Relaxed structures from a DFT study of Ge on Ga's site at the threading edge (a-type) dislocation in GaN (P63mc)

They can include metastable forms and reference structures, such as a clean host or a free molecule. Learned potentials proposed many of the starting structures, and made any amorphous part.

The defect in the dipole's cell (Ga339GeN340, charge +1), relaxed in r2SCAN:
680
Lattice="27.1054 0 -0.0001 1.511 27.6512 -0.0001 0 0 10.3674" pbc="T T T"
Ga 19.521 7.012 0
Ga 22.721 7.034 0
Ga 17.973 9.809 0.006
Ga 21.074 9.766 0.008
Ga 14.908 9.944 0.003
Ga 24.166 9.851 0.006
Ga 27.198 10.043 0.003
Ga 11.894 10.13 -0.001
Ga 19.522 12.527 0.021
Ga 22.577 12.548 0.022
Ga 16.491 12.693 0.01
Ga 25.595 12.763 0.01
Ga 13.498 12.896 0.001
Ga 1.448 13.056 0
Ge 21.039 15.265 0.004
Ga 18.033 15.442 0.02
Ga 24.039 15.485 0.02
Ga 15.078 15.666 0.003
Ga 26.982 15.768 0.003
Ga 12.081 15.864 0.001
Ga 2.895 15.974 0.001
Ga 9.047 16.015 0
Ga 5.969 16.056 -0.001
Ga 19.634 18.104 0.018
Ga 22.429 18.121 0.018
Ga 16.727 18.424 0.009
Ga 25.333 18.484 0.01
Ga 13.7 18.608 0.004
Ga 1.272 18.685 0.004
Ga 10.624 18.748 0.001
Ga 4.377 18.796 0.001
Ga 7.507 18.816 0
Ga 18.846 21.112 0.004
Ga 23.213 21.134 0.003
Ga 15.573 21.29 0
Ga 26.502 21.336 0
Ga 21.031 23.7 0.006
Ga 17.526 23.897 0.004
Ga 24.545 23.915 0.004
Ga 27.948 24.102 -0.001
Ga 15.941 26.662 0
Ga 26.139 26.666 0
N 5.211 7.796 1.948
N 6.78 7.807 1.949
N 17.979 9.822 1.95
N 24.168 9.864 1.949
N 14.908 9.958 1.949
N 11.879 10.147 1.944
N 27.209 10.056 1.945
N 3.034 10.377 1.923
N 8.943 10.42 1.922
N 5.987 10.651 1.898
N 19.529 12.564 1.948
N 22.57 12.585 1.947
N 16.506 12.709 1.949
N 25.579 12.778 1.947
N 13.511 12.918 1.946
N 1.433 13.069 1.938
N 10.534 13.137 1.937
N 4.437 13.294 1.928
N 7.526 13.316 1.927
N 21.037 15.294 1.867
N 18.051 15.432 1.945
N 24.019 15.474 1.944
N 15.088 15.686 1.947
N 26.969 15.783 1.943
N 12.09 15.881 1.943
N 2.883 15.991 1.939
N 9.059 16.032 1.939
N 5.969 16.07 1.938
N 19.572 18.104 1.923
N 22.488 18.121 1.922
N 16.695 18.44 1.946
N 25.362 18.497 1.945
N 13.686 18.622 1.946
N 1.283 18.695 1.944
N 4.382 18.801 1.944
N 7.51 18.821 1.944
N 10.624 18.758 1.945
N 18.591 21.15 1.933
N 23.462 21.171 1.933
N 26.578 21.341 1.95
N 19.521 1.532 1.962
N 16.193 1.589 1.963
N 22.856 1.575 1.963
N 12.819 1.746 1.962
N 26.249 1.726 1.962
N 2.559 1.909 1.965
N 9.423 1.924 1.965
N 5.994 2.086 1.971
N 17.882 4.281 1.959
N 21.164 4.266 1.959
N 24.472 4.336 1.96
N 14.587 4.373 1.959
N 0.729 4.495 1.962
N 11.243 4.535 1.962
N 4.167 4.707 1.97
N 7.818 4.726 1.97
N 19.524 7.013 1.955
N 22.733 7.034 1.955
N 16.324 7.078 1.955
N 25.954 7.147 1.955
N 13.121 7.214 1.955
N 2.091 7.361 1.951
N 9.893 7.414 1.951
N 21.078 9.784 1.952
N 15.493 21.3 1.95
N 12.317 21.447 1.951
N 2.677 21.483 1.951
N 9.114 21.537 1.951
N 5.898 21.551 1.951
N 21.031 23.637 1.982
N 17.515 23.883 1.969
N 24.555 23.898 1.968
N 14.138 24.062 1.96
N 27.954 24.08 1.96
N 4.197 24.222 1.958
N 10.809 24.21 1.958
N 7.507 24.268 1.958
N 19.351 26.46 1.969
N 22.713 26.46 1.969
N 15.942 26.636 1.964
N 26.139 26.635 1.964
N 2.441 26.813 1.962
N 12.555 26.814 1.962
N 5.83 26.966 1.964
N 9.18 26.967 1.964
Ga 19.915 19.941 2.507
Ga 22.142 19.956 2.506
Ga 17.85 0.675 2.589
Ga 21.192 0.673 2.59
Ga 14.472 0.827 2.59
Ga 24.585 0.824 2.591
Ga 0.888 1 2.591
Ga 11.085 1.004 2.591
Ga 4.308 1.17 2.588
Ga 7.68 1.172 2.588
Ga 16.217 3.438 2.59
Ga 19.52 3.381 2.591
Ga 22.831 3.422 2.59
Ga 12.881 3.588 2.59
Ga 26.186 3.564 2.591
Ga 2.483 3.75 2.594
Ga 9.499 3.768 2.594
Ga 5.995 3.965 2.595
Ga 17.907 6.122 2.593
Ga 21.135 6.106 2.593
Ga 14.685 6.216 2.591
Ga 24.375 6.175 2.592
Ga 0.53 6.331 2.59
Ga 11.448 6.377 2.589
Ga 3.82 6.53 2.59
Ga 8.174 6.552 2.591
Ga 19.518 8.845 2.599
Ga 16.399 8.915 2.597
Ga 22.651 8.865 2.599
Ga 25.759 8.979 2.598
Ga 13.322 9.056 2.595
Ga 1.702 9.185 2.596
Ga 10.29 9.246 2.594
Ga 4.611 9.552 2.587
Ga 7.378 9.57 2.586
Ga 17.973 11.645 2.604
Ga 21.058 11.6 2.61
Ga 24.137 11.686 2.604
Ga 14.941 11.798 2.597
Ga 27.156 11.894 2.595
Ga 11.944 11.997 2.592
Ga 3.01 12.197 2.591
Ga 8.972 12.24 2.589
Ga 5.989 12.406 2.589
Ga 19.497 14.369 2.6
Ga 22.59 14.39 2.6
Ga 16.492 14.538 2.601
Ga 25.59 14.605 2.6
Ga 13.522 14.766 2.593
Ga 1.441 14.898 2.593
Ga 10.528 14.969 2.59
Ga 4.447 15.098 2.592
Ga 7.507 15.12 2.591
Ga 21.036 17.107 2.589
Ga 18.049 17.254 2.604
Ga 24.022 17.294 2.604
Ga 15.126 17.534 2.595
Ga 26.942 17.621 2.596
Ga 12.113 17.719 2.591
Ga 2.863 17.814 2.593
Ga 5.953 17.891 2.591
Ga 9.052 17.856 2.591
Ga 16.98 20.268 2.591
Ga 25.084 20.317 2.591
Ga 13.857 20.456 2.587
Ga 28.224 20.52 2.588
Ga 4.308 20.629 2.588
Ga 10.691 20.589 2.587
Ga 7.504 20.651 2.588
Ga 19.159 22.918 2.593
Ga 22.906 22.935 2.593
Ga 15.761 23.123 2.585
Ga 26.318 23.159 2.586
Ga 2.562 23.313 2.587
Ga 12.433 23.28 2.586
Ga 5.864 23.385 2.587
Ga 9.144 23.372 2.587
Ga 21.031 25.547 2.588
Ga 17.599 25.721 2.59
Ga 24.472 25.732 2.59
Ga 14.206 25.897 2.589
Ga 27.885 25.912 2.589
Ga 4.167 26.063 2.588
Ga 7.506 26.111 2.588
Ga 10.837 26.052 2.588
N 17.913 6.129 4.546
N 21.128 6.115 4.546
N 14.711 6.218 4.544
N 24.348 6.183 4.545
N 0.446 6.324 4.54
N 11.535 6.364 4.54
N 3.561 6.49 4.519
N 8.438 6.51 4.52
N 19.516 8.845 4.543
N 16.405 8.909 4.54
N 22.643 8.865 4.542
N 13.342 9.043 4.537
N 25.74 8.971 4.538
N 1.662 9.167 4.531
N 10.334 9.223 4.531
N 4.539 9.538 4.499
N 7.453 9.555 4.499
N 17.971 11.635 4.542
N 21.057 11.598 4.546
N 24.138 11.677 4.541
N 14.939 11.784 4.538
N 27.157 11.882 4.535
N 11.943 11.978 4.535
N 3.003 12.192 4.522
N 8.979 12.234 4.522
N 5.989 12.371 4.509
N 19.506 14.354 4.524
N 22.582 14.375 4.524
N 16.497 14.528 4.539
N 25.587 14.598 4.537
N 13.52 14.747 4.537
N 1.442 14.889 4.532
N 10.524 14.958 4.532
N 4.452 15.082 4.526
N 7.5 15.103 4.526
N 21.038 17.008 4.495
N 18.085 17.246 4.53
N 23.99 17.288 4.529
N 15.15 17.518 4.54
N 26.919 17.61 4.538
N 12.121 17.708 4.538
N 2.855 17.805 4.536
N 9.049 17.847 4.536
N 5.948 17.884 4.535
N 17.135 20.25 4.548
N 24.933 20.303 4.547
N 13.907 20.45 4.547
N 28.176 20.519 4.546
N 4.292 20.633 4.544
N 10.704 20.589 4.544
N 7.502 20.654 4.543
N 5.861 23.4 4.549
N 9.145 23.385 4.549
N 17.847 0.697 4.557
N 21.195 0.698 4.557
N 14.473 0.85 4.554
N 24.583 0.852 4.554
N 0.885 1.029 4.555
N 11.086 1.028 4.555
N 4.312 1.204 4.559
N 7.676 1.203 4.559
N 19.52 3.397 4.552
N 22.828 3.443 4.551
N 16.218 3.455 4.551
N 12.89 3.603 4.551
N 26.176 3.585 4.551
N 2.469 3.765 4.558
N 9.513 3.779 4.558
N 5.995 4.026 4.571
N 20.246 19.854 4.555
N 21.815 19.865 4.554
N 19.208 22.936 4.565
N 22.859 22.955 4.564
N 15.785 23.128 4.556
N 26.295 23.169 4.555
N 2.553 23.329 4.551
N 12.441 23.292 4.551
N 21.032 25.576 4.565
N 17.605 25.739 4.558
N 24.466 25.755 4.557
N 14.209 25.918 4.554
N 27.881 25.939 4.554
N 4.168 26.09 4.554
N 7.505 26.133 4.553
N 10.834 26.076 4.554
Ga 4.885 7.713 5.083
Ga 7.111 7.729 5.084
Ga 16.189 1.613 5.181
Ga 19.52 1.554 5.181
Ga 22.86 1.603 5.181
Ga 12.82 1.769 5.181
Ga 26.247 1.753 5.181
Ga 2.555 1.934 5.181
Ga 9.427 1.946 5.18
Ga 5.995 2.12 5.178
Ga 17.881 4.292 5.181
Ga 21.162 4.279 5.181
Ga 14.592 4.385 5.178
Ga 24.466 4.352 5.179
Ga 0.711 4.508 5.176
Ga 11.263 4.544 5.175
Ga 4.122 4.733 5.182
Ga 7.867 4.751 5.182
Ga 19.522 7.011 5.184
Ga 22.72 7.033 5.183
Ga 16.333 7.075 5.182
Ga 25.911 7.144 5.18
Ga 13.166 7.209 5.178
Ga 1.947 7.35 5.178
Ga 10.042 7.4 5.177
Ga 17.972 9.805 5.19
Ga 21.074 9.768 5.192
Ga 24.167 9.848 5.19
Ga 14.908 9.943 5.186
Ga 27.197 10.043 5.186
Ga 11.894 10.131 5.183
Ga 3.014 10.374 5.178
Ga 8.968 10.416 5.176
Ga 5.99 10.574 5.165
Ga 19.518 12.543 5.194
Ga 22.581 12.565 5.194
Ga 16.492 12.693 5.19
Ga 25.594 12.764 5.189
Ga 13.498 12.897 5.184
Ga 1.447 13.057 5.183
Ga 10.525 13.125 5.182
Ga 4.453 13.266 5.181
Ga 7.514 13.286 5.18
Ga 21.038 15.259 5.193
Ga 18.049 15.425 5.191
Ga 24.023 15.469 5.191
Ga 15.076 15.668 5.188
Ga 26.984 15.77 5.188
Ga 12.079 15.865 5.185
Ga 2.897 15.974 5.185
Ga 9.046 16.016 5.184
Ga 5.969 16.056 5.183
Ga 19.646 18.097 5.189
Ga 22.417 18.114 5.19
Ga 16.728 18.423 5.193
Ga 25.332 18.483 5.194
Ga 13.699 18.609 5.187
Ga 1.272 18.686 5.188
Ga 10.623 18.748 5.185
Ga 4.378 18.797 5.184
Ga 7.507 18.816 5.183
Ga 18.845 21.117 5.188
Ga 23.214 21.139 5.187
Ga 15.573 21.29 5.183
Ga 26.502 21.336 5.183
Ga 12.338 21.449 5.182
Ga 2.655 21.49 5.182
Ga 9.117 21.543 5.182
Ga 5.892 21.558 5.181
Ga 21.031 23.701 5.189
Ga 17.525 23.899 5.188
Ga 24.546 23.917 5.188
Ga 14.143 24.078 5.182
Ga 27.948 24.102 5.183
Ga 4.197 24.243 5.181
Ga 10.808 24.228 5.181
Ga 7.506 24.285 5.181
Ga 19.345 26.494 5.181
Ga 22.719 26.496 5.182
Ga 15.94 26.662 5.183
Ga 26.139 26.666 5.184
Ga 2.442 26.842 5.182
Ga 12.554 26.839 5.182
Ga 5.834 26.993 5.18
Ga 9.176 26.991 5.18
N 19.521 1.532 7.146
N 16.193 1.588 7.147
N 22.856 1.575 7.147
N 12.819 1.746 7.146
N 26.249 1.726 7.146
N 2.559 1.909 7.148
N 9.423 1.924 7.149
N 17.882 4.28 7.143
N 21.164 4.266 7.143
N 24.472 4.336 7.143
N 14.587 4.373 7.143
N 0.729 4.495 7.145
N 11.243 4.535 7.146
N 19.524 7.013 7.139
N 22.733 7.034 7.139
N 16.324 7.077 7.139
N 25.954 7.147 7.139
N 13.121 7.214 7.138
N 2.092 7.361 7.135
N 9.893 7.414 7.135
N 5.211 7.796 7.132
N 6.78 7.807 7.133
N 17.979 9.821 7.135
N 21.077 9.783 7.136
N 24.169 9.863 7.134
N 14.907 9.957 7.133
N 11.879 10.147 7.128
N 27.21 10.055 7.128
N 3.034 10.377 7.106
N 8.943 10.42 7.106
N 5.988 10.651 7.081
N 19.526 12.568 7.136
N 22.573 12.589 7.135
N 16.504 12.707 7.131
N 25.582 12.777 7.128
N 13.51 12.918 7.129
N 1.434 13.068 7.122
N 10.534 13.137 7.12
N 4.437 13.294 7.112
N 7.526 13.316 7.111
N 21.037 15.293 7.117
N 18.05 15.428 7.13
N 24.019 15.47 7.129
N 15.087 15.686 7.132
N 26.971 15.783 7.129
N 12.09 15.881 7.127
N 2.884 15.991 7.123
N 9.058 16.032 7.123
N 5.969 16.07 7.122
N 19.576 18.102 7.108
N 22.484 18.118 7.108
N 16.694 18.441 7.13
N 25.363 18.497 7.129
N 13.686 18.622 7.13
N 1.283 18.695 7.128
N 4.382 18.802 7.128
N 7.51 18.821 7.128
N 10.624 18.758 7.128
N 18.59 21.151 7.118
N 23.463 21.171 7.118
N 15.493 21.3 7.134
N 26.578 21.341 7.133
N 12.317 21.447 7.135
N 2.677 21.483 7.135
N 9.114 21.537 7.135
N 5.898 21.551 7.135
N 14.138 24.062 7.144
N 27.954 24.08 7.143
N 4.197 24.222 7.142
N 10.809 24.21 7.142
N 7.507 24.268 7.142
N 15.942 26.636 7.148
N 26.139 26.635 7.148
N 2.441 26.813 7.145
N 12.556 26.814 7.146
N 5.83 26.966 7.147
N 9.18 26.967 7.147
N 5.994 2.086 7.155
N 4.167 4.706 7.154
N 7.818 4.726 7.154
N 21.031 23.636 7.165
N 17.515 23.883 7.153
N 24.555 23.898 7.152
N 19.351 26.46 7.153
N 22.713 26.46 7.153
Ga 19.915 19.937 7.682
Ga 22.142 19.953 7.681
Ga 17.85 0.674 7.773
Ga 21.192 0.673 7.773
Ga 14.472 0.827 7.774
Ga 24.585 0.824 7.774
Ga 0.888 1 7.775
Ga 11.085 1.004 7.775
Ga 4.308 1.17 7.772
Ga 7.68 1.172 7.772
Ga 16.217 3.438 7.774
Ga 19.52 3.381 7.774
Ga 22.831 3.422 7.774
Ga 12.881 3.588 7.774
Ga 26.186 3.564 7.774
Ga 2.483 3.75 7.778
Ga 9.499 3.768 7.777
Ga 5.995 3.965 7.778
Ga 17.907 6.122 7.776
Ga 21.135 6.106 7.777
Ga 14.685 6.216 7.774
Ga 24.375 6.175 7.776
Ga 0.53 6.331 7.774
Ga 11.448 6.377 7.772
Ga 3.82 6.53 7.774
Ga 8.174 6.552 7.774
Ga 19.518 8.846 7.782
Ga 16.399 8.915 7.78
Ga 22.651 8.866 7.782
Ga 25.76 8.979 7.781
Ga 13.321 9.056 7.778
Ga 1.703 9.184 7.78
Ga 10.29 9.246 7.778
Ga 4.612 9.552 7.771
Ga 7.378 9.569 7.77
Ga 17.973 11.646 7.781
Ga 21.057 11.603 7.782
Ga 24.138 11.687 7.781
Ga 14.94 11.797 7.779
Ga 27.157 11.893 7.778
Ga 11.943 11.997 7.775
Ga 3.01 12.196 7.774
Ga 8.972 12.24 7.773
Ga 5.989 12.406 7.773
Ga 19.509 14.378 7.767
Ga 22.578 14.398 7.767
Ga 16.492 14.536 7.777
Ga 25.59 14.603 7.776
Ga 13.521 14.765 7.775
Ga 1.441 14.898 7.775
Ga 10.528 14.969 7.774
Ga 4.448 15.098 7.776
Ga 7.507 15.12 7.775
Ga 21.036 17.089 7.755
Ga 18.05 17.251 7.776
Ga 24.021 17.292 7.776
Ga 15.126 17.534 7.778
Ga 26.942 17.621 7.779
Ga 12.113 17.72 7.775
Ga 2.863 17.814 7.776
Ga 5.953 17.891 7.774
Ga 9.052 17.857 7.774
Ga 16.98 20.267 7.774
Ga 25.084 20.317 7.774
Ga 13.857 20.456 7.77
Ga 28.224 20.52 7.771
Ga 4.308 20.629 7.771
Ga 10.691 20.589 7.771
Ga 7.504 20.651 7.771
Ga 19.159 22.917 7.777
Ga 22.905 22.935 7.776
Ga 15.761 23.122 7.769
Ga 26.318 23.159 7.769
Ga 2.562 23.313 7.77
Ga 12.433 23.28 7.77
Ga 5.864 23.385 7.771
Ga 9.144 23.372 7.771
Ga 21.031 25.547 7.771
Ga 17.599 25.72 7.773
Ga 24.471 25.732 7.774
Ga 14.206 25.897 7.773
Ga 27.885 25.912 7.773
Ga 4.167 26.063 7.772
Ga 7.506 26.111 7.771
Ga 10.837 26.052 7.772
N 17.847 0.697 9.741
N 21.195 0.697 9.741
N 14.473 0.85 9.738
N 24.583 0.851 9.738
N 0.885 1.029 9.739
N 11.087 1.028 9.739
N 4.312 1.204 9.743
N 7.676 1.203 9.743
N 19.52 3.398 9.735
N 22.828 3.443 9.735
N 16.219 3.455 9.735
N 12.89 3.603 9.735
N 26.176 3.585 9.735
N 2.468 3.766 9.742
N 9.513 3.779 9.742
N 17.913 6.13 9.73
N 21.128 6.117 9.73
N 14.712 6.219 9.727
N 24.348 6.184 9.728
N 0.446 6.325 9.724
N 11.535 6.365 9.723
N 3.561 6.49 9.703
N 8.438 6.51 9.703
N 19.516 8.848 9.726
N 16.406 8.912 9.724
N 22.644 8.868 9.726
N 13.342 9.043 9.721
N 25.739 8.975 9.721
N 1.661 9.167 9.715
N 10.334 9.223 9.714
N 4.539 9.538 9.683
N 7.453 9.555 9.683
N 17.976 11.648 9.722
N 21.057 11.6 9.723
N 24.133 11.689 9.721
N 14.941 11.785 9.722
N 27.155 11.883 9.719
N 11.944 11.978 9.719
N 3.003 12.192 9.706
N 8.979 12.234 9.705
N 5.989 12.371 9.693
N 19.548 14.384 9.741
N 22.54 14.404 9.74
N 16.51 14.526 9.719
N 25.574 14.595 9.717
N 13.524 14.746 9.721
N 1.438 14.887 9.715
N 10.526 14.958 9.715
N 4.451 15.082 9.71
N 7.5 15.103 9.71
N 21.037 16.971 9.71
N 18.089 17.247 9.707
N 23.985 17.289 9.707
N 15.153 17.516 9.724
N 26.917 17.608 9.721
N 12.122 17.707 9.722
N 2.853 17.804 9.719
N 9.05 17.847 9.719
N 5.948 17.884 9.718
N 20.246 19.836 9.733
N 21.814 19.847 9.733
N 17.135 20.248 9.732
N 24.932 20.301 9.731
N 13.907 20.449 9.731
N 28.175 20.518 9.73
N 4.292 20.633 9.727
N 10.705 20.589 9.728
N 7.502 20.654 9.727
N 19.21 22.93 9.749
N 22.857 22.95 9.748
N 15.785 23.127 9.739
N 26.295 23.168 9.738
N 2.553 23.329 9.734
N 12.441 23.292 9.735
N 5.861 23.399 9.732
N 9.145 23.385 9.733
N 21.032 25.575 9.749
N 17.606 25.738 9.742
N 24.465 25.753 9.741
N 14.209 25.918 9.738
N 27.881 25.938 9.738
N 4.168 26.09 9.738
N 7.505 26.133 9.736
N 10.834 26.076 9.738
N 5.995 4.026 9.755
Ga 4.885 7.713 10.267
Ga 7.111 7.729 10.268
Ga 5.99 10.574 10.348
Ga 16.189 1.613 10.364
Ga 19.52 1.554 10.365
Ga 22.859 1.603 10.365
Ga 12.82 1.769 10.364
Ga 26.247 1.753 10.365
Ga 2.555 1.934 10.364
Ga 9.427 1.945 10.364
Ga 5.995 2.12 10.362
Ga 17.881 4.292 10.364
Ga 21.162 4.28 10.365
Ga 14.592 4.386 10.362
Ga 24.466 4.353 10.363
Ga 0.71 4.508 10.36
Ga 11.263 4.544 10.359
Ga 4.122 4.733 10.366
Ga 7.867 4.751 10.366
Ga 16.334 7.076 10.365
Ga 25.911 7.146 10.364
Ga 13.166 7.21 10.361
Ga 1.947 7.35 10.362
Ga 10.042 7.4 10.361
Ga 3.014 10.374 10.362
Ga 8.968 10.415 10.36
Ga 10.526 13.124 10.365
Ga 4.453 13.265 10.364
Ga 7.514 13.286 10.364
Ga 12.339 21.449 10.366
Ga 2.654 21.489 10.366
Ga 9.118 21.542 10.365
Ga 5.892 21.558 10.365
Ga 14.143 24.078 10.366
Ga 4.197 24.243 10.365
Ga 10.808 24.227 10.365
Ga 7.506 24.284 10.364
Ga 19.346 26.493 10.365
Ga 22.719 26.495 10.365
Ga 2.442 26.842 10.366
Ga 12.554 26.839 10.365
Ga 5.834 26.993 10.364
Ga 9.176 26.991 10.364
